Relaxed structures: Fm-3m TaC(100) on R-3 Mo3Te4(10-11)

5 cells of TaC(100) on 1 of Mo3Te4(10-11), with [031] along [1-10-1]; the film is strained by +3.2% and −1.2% in the plane and −0.1% along its normal. The learned potential PET-MAD placed the film on the substrate, for up to three pairs of terminations. DFT then relaxed up to 6 Å on each side of the interface, with the rest of the substrate held and the rest of the film rigid, and the same atoms of each slab alone.

The interface (30 C, 12 Mo, 30 Ta and 16 Te atoms), relaxed in r2SCAN+rVV10:
88
Lattice="7.114 0 0 -0.31 7.1072 0 0 0 40.32" pbc="T T F"
Te 1.167 3.732 7.333
Te 4.827 5.024 8.009
Te 2.121 0.279 8.304
Mo 3.475 2.688 8.338
Te 5.711 1.329 9.172
Mo 2.496 4.835 9.487
Mo 1.144 2.504 9.778
Mo 4.728 3.69 10.4
Mo 3.352 1.299 10.648
Te 0.175 4.846 10.946
Te 3.727 5.874 11.791
Mo 2.414 3.473 11.898
Te 1.057 1.104 12.121
Te 4.814 2.337 12.778
Te 1.37 4.123 14.453
Te 5.075 5.345 15.092
Mo 3.735 2.964 15.322
Te 2.401 0.53 15.416
Te 6.064 1.643 16.087
Mo 2.817 5.081 16.685
Mo 1.52 2.757 16.866
Mo 5.092 3.93 17.39
Mo 3.763 1.522 17.591
Te 0.598 4.955 18.337
Te 4.199 6.071 18.925
Te 1.531 1.222 19.134
Mo 2.914 3.608 19.082
Te 5.431 2.369 19.467
C 2.77 3.734 21.818
C 4.325 0.871 22.002
Ta 2.132 1.604 22.029
C 0.015 2.305 22.049
C 5.584 5.15 21.964
Ta 3.424 5.867 22.013
C 1.23 6.565 21.971
Ta 6.503 0.155 22.128
Ta 4.933 3.024 22.088
Ta 0.627 4.456 22.056
C 6.502 0.167 24.192
Ta 4.313 0.898 24.216
C 2.161 1.596 24.182
Ta 0.001 2.316 24.227
C 4.958 3.014 24.222
Ta 2.804 3.71 24.194
C 0.621 4.442 24.166
Ta 5.538 5.142 24.225
C 3.403 5.858 24.17
Ta 1.274 6.569 24.212
Ta 6.493 0.175 26.394
C 4.335 0.881 26.443
Ta 2.177 1.591 26.402
C 0.007 2.306 26.449
Ta 4.945 3.02 26.403
C 2.781 3.729 26.423
Ta 0.627 4.434 26.403
C 5.574 5.148 26.44
Ta 3.404 5.859 26.401
C 1.238 6.569 26.44
C 6.5 0.173 28.643
Ta 4.335 0.883 28.643
C 2.17 1.594 28.643
Ta 0.004 2.305 28.643
C 4.953 3.016 28.643
Ta 2.788 3.726 28.643
C 0.623 4.437 28.643
Ta 5.572 5.148 28.643
C 3.407 5.859 28.643
Ta 1.241 6.569 28.643
Ta 6.5 0.171 30.811
Ta 2.169 1.593 30.811
Ta 4.953 3.014 30.811
Ta 0.622 4.436 30.811
Ta 3.406 5.857 30.811
C 4.334 0.882 30.886
C 0.003 2.304 30.886
C 2.787 3.725 30.886
C 5.571 5.147 30.886
C 1.24 6.568 30.886
Ta 4.338 0.885 32.938
Ta 0.008 2.307 32.938
Ta 2.792 3.728 32.938
Ta 5.575 5.15 32.938
Ta 1.245 6.571 32.938
C 6.503 0.172 33.153
C 2.173 1.594 33.153
C 4.957 3.015 33.153
C 0.626 4.437 33.153
C 3.41 5.858 33.153

The strained slab of Fm-3m TaC(100) alone (30 C and 30 Ta atoms), relaxed in r2SCAN+rVV10:
60
Lattice="7.114 0 0 -0.31 7.1072 0 0 0 25.6" pbc="T T F"
C 4.46 0.817 7.208
C 0.13 2.238 7.208
C 2.914 3.66 7.208
C 5.697 5.081 7.208
C 1.367 6.503 7.208
Ta 6.626 0.106 7.387
Ta 2.295 1.528 7.387
Ta 5.079 2.949 7.387
Ta 0.748 4.37 7.387
Ta 3.532 5.792 7.387
C 6.625 0.106 9.445
C 2.295 1.527 9.445
C 5.079 2.949 9.445
C 0.748 4.37 9.445
C 3.532 5.792 9.445
Ta 4.46 0.817 9.512
Ta 0.13 2.238 9.512
Ta 2.913 3.659 9.512
Ta 5.697 5.081 9.512
Ta 1.367 6.502 9.512
Ta 6.625 0.106 11.663
C 4.46 0.817 11.711
Ta 2.294 1.528 11.663
C 0.129 2.239 11.711
Ta 5.078 2.949 11.663
C 2.913 3.66 11.711
Ta 0.748 4.371 11.663
C 5.696 5.082 11.711
Ta 3.531 5.792 11.663
C 1.366 6.503 11.711
C 6.626 0.106 13.906
Ta 4.461 0.817 13.906
C 2.296 1.527 13.906
Ta 0.13 2.238 13.906
C 5.079 2.949 13.906
Ta 2.914 3.66 13.906
C 0.749 4.37 13.906
Ta 5.697 5.081 13.906
C 3.532 5.792 13.906
Ta 1.367 6.503 13.906
Ta 6.625 0.104 16.074
C 4.46 0.816 16.149
Ta 2.295 1.526 16.074
C 0.129 2.237 16.149
Ta 5.079 2.947 16.074
C 2.913 3.659 16.149
Ta 0.748 4.369 16.074
C 5.696 5.08 16.149
Ta 3.532 5.79 16.074
C 1.366 6.502 16.149
Ta 4.464 0.819 18.201
Ta 0.134 2.24 18.201
Ta 2.917 3.662 18.201
Ta 5.701 5.083 18.201
Ta 1.371 6.504 18.201
C 6.629 0.106 18.416
C 2.299 1.527 18.416
C 5.083 2.949 18.416
C 0.752 4.37 18.416
C 3.536 5.792 18.416
